Relaxed surfaces of MoO3 (Ama2)

Miller indices refer to the conventional cell with roughly a = 3.7 Å, b = 13.8 Å, c = 3.9 Å. A slab's termination, or an adsorbate's site, needn't be the most stable one. Unless it was free, the lattice is the bulk crystal's, which may come from another functional.

A (010) slab (4 Mo and 12 O atoms), relaxed in r2SCAN+rVV10:
16
Lattice="3.6847 0 0 0 3.8734 0 0 0 27.7761" pbc="T T F"
O 2.764 3.754 7.276
Mo 2.764 3.6 8.934
O 2.764 1.858 9.171
O 0.921 3.838 9.481
O 2.764 3.839 11.337
O 0.921 1.857 11.642
Mo 0.921 3.595 11.881
O 0.921 3.749 13.542
O 2.764 1.813 14.234
Mo 2.764 1.659 15.895
O 2.764 3.794 16.134
O 0.921 1.902 16.439
O 2.764 1.901 18.295
O 0.921 3.795 18.606
Mo 0.921 1.664 18.842
O 0.921 1.817 20.5

A (010) slab (6 Mo and 18 O atoms), relaxed in r2SCAN+rVV10 with the first 10 atoms held:
24
Lattice="3.6847 0 0 0 3.8734 0 0 0 34.7154" pbc="T T F"
O 0.921 3.752 13.547
O 2.764 1.816 14.229
Mo 2.764 1.659 15.891
O 2.764 3.795 16.126
O 0.921 1.903 16.435
O 2.764 1.903 18.281
O 0.921 3.795 18.59
Mo 0.921 1.659 18.825
O 0.921 1.816 20.486
O 2.764 3.752 21.169
O 2.764 3.754 7.281
Mo 2.764 3.602 8.939
O 2.764 1.859 9.176
O 0.921 3.841 9.486
O 2.764 3.842 11.342
O 0.921 1.861 11.647
Mo 0.921 3.598 11.885
Mo 2.764 3.598 22.83
O 2.764 1.861 23.068
O 0.921 3.842 23.373
O 2.764 3.841 25.229
O 0.921 1.859 25.54
Mo 0.921 3.602 25.776
O 0.921 3.754 27.434
